Relaxed crystal structures

SrCaSn2S4 (P4mm), relaxed in r2SCAN:
{"group": "P4mm", "cell": {"a": 4.137, "c": 11.78}, "sites": [["Sn", "1a", 0, 0, 0], ["S", "1b", 0.5, 0.5, 0.0016], ["Sn", "1b", 0.5, 0.5, 0.2481], ["S", "1a", 0, 0, 0.2525], ["Sr", "1a", 0, 0, 0.5049], ["S", "1b", 0.5, 0.5, 0.5161], ["Ca", "1b", 0.5, 0.5, 0.7586], ["S", "1a", 0, 0, 0.7624]]}

SrCaPb2S4 (P4mm), relaxed in r2SCAN:
{"group": "P4mm", "cell": {"a": 4.195, "c": 11.884}, "sites": [["Pb", "1a", 0, 0, 0], ["S", "1b", 0.5, 0.5, 0.9958], ["Pb", "1b", 0.5, 0.5, 0.2543], ["S", "1a", 0, 0, 0.2577], ["Sr", "1a", 0, 0, 0.5068], ["S", "1b", 0.5, 0.5, 0.5131], ["Ca", "1b", 0.5, 0.5, 0.7568], ["S", "1a", 0, 0, 0.7572]]}

SrCaPb2S4 (P4/nmm), relaxed in r2SCAN:
{"group": "P4/nmm", "origin": 2, "cell": {"a": 4.196, "c": 23.749}, "sites": [["Ca", "2c", 0.25, 0.25, 0.0602], ["S", "2c", 0.25, 0.25, 0.1792], ["Pb", "2c", 0.25, 0.25, 0.3091], ["S", "2c", 0.25, 0.25, 0.4361], ["Sr", "2c", 0.25, 0.25, 0.5648], ["S", "2c", 0.25, 0.25, 0.6898], ["Pb", "2c", 0.25, 0.25, 0.8183], ["S", "2c", 0.25, 0.25, 0.9414]]}

SrCaPb2S4 (P21/m), relaxed in r2SCAN:
{"group": "P2_1/m", "cell": {"a": 8.383, "b": 4.186, "c": 11.888, "beta": 90.01}, "sites": [["Pb", "2e", 0.1226, 0.25, 0.1278], ["S", "2e", 0.115, 0.25, 0.3789], ["Ca", "2e", 0.1235, 0.25, 0.6245], ["S", "2e", 0.1245, 0.25, 0.8656], ["Pb", "2e", 0.627, 0.25, 0.127], ["S", "2e", 0.635, 0.25, 0.3759], ["Sr", "2e", 0.6265, 0.25, 0.6258], ["S", "2e", 0.6261, 0.25, 0.8728]]}
